Relaxed crystal structures

LaCoBN (P4/nmm), relaxed in r2SCAN:
{"group": "P4/nmm", "origin": 2, "cell": {"a": 3.722, "c": 7.367}, "sites": [["La", "2c", 0.25, 0.25, 0.3173], ["Co", "2a", 0.75, 0.25, 0], ["B", "2c", 0.25, 0.25, 0.8673], ["N", "2c", 0.25, 0.25, 0.6654]]}

YCoNiB2 (I-4m2), relaxed in r2SCAN:
{"group": "I-4m2", "cell": {"a": 3.482, "c": 9.657}, "sites": [["Y", "2a", 0, 0, 0], ["Co", "2c", 0, 0.5, 0.25], ["Ni", "2d", 0, 0.5, 0.75], ["B", "4e", 0, 0, 0.3548]]}

YCoIrB2 (I-4m2), relaxed in r2SCAN:
{"group": "I-4m2", "cell": {"a": 3.689, "c": 9.533}, "sites": [["Y", "2a", 0, 0, 0], ["Co", "2c", 0, 0.5, 0.25], ["Ir", "2d", 0, 0.5, 0.75], ["B", "4e", 0, 0, 0.3514]]}

YCoBN (P4/nmm), relaxed in r2SCAN:
{"group": "P4/nmm", "origin": 2, "cell": {"a": 3.465, "c": 7.458}, "sites": [["Y", "2c", 0.25, 0.25, 0.3314], ["Co", "2a", 0.75, 0.25, 0], ["B", "2c", 0.25, 0.25, 0.8519], ["N", "2c", 0.25, 0.25, 0.6482]]}

YCo2B2N (I4/mmm), relaxed in r2SCAN:
{"group": "I4/mmm", "cell": {"a": 3.465, "c": 10.232}, "sites": [["Y", "2a", 0, 0, 0], ["Co", "4d", 0, 0.5, 0.25], ["B", "4e", 0, 0, 0.354], ["N", "2b", 0, 0, 0.5]]}

ThCoBN (P4/nmm), relaxed in r2SCAN:
{"group": "P4/nmm", "origin": 2, "cell": {"a": 3.658, "c": 7.393}, "sites": [["Th", "2c", 0.25, 0.25, 0.3126], ["Co", "2a", 0.75, 0.25, 0], ["B", "2c", 0.25, 0.25, 0.8596], ["N", "2c", 0.25, 0.25, 0.6511]]}

ZrCoBN (P4/nmm), relaxed in r2SCAN:
{"group": "P4/nmm", "origin": 2, "cell": {"a": 3.353, "c": 7.183}, "sites": [["Zr", "2c", 0.25, 0.25, 0.3203], ["Co", "2a", 0.75, 0.25, 0], ["B", "2c", 0.25, 0.25, 0.8427], ["N", "2c", 0.25, 0.25, 0.6318]]}

ScCoBN (P4/nmm), relaxed in r2SCAN:
{"group": "P4/nmm", "origin": 2, "cell": {"a": 3.305, "c": 7.266}, "sites": [["Sc", "2c", 0.25, 0.25, 0.3419], ["Co", "2a", 0.75, 0.25, 0], ["B", "2c", 0.25, 0.25, 0.8409], ["N", "2c", 0.25, 0.25, 0.6366]]}
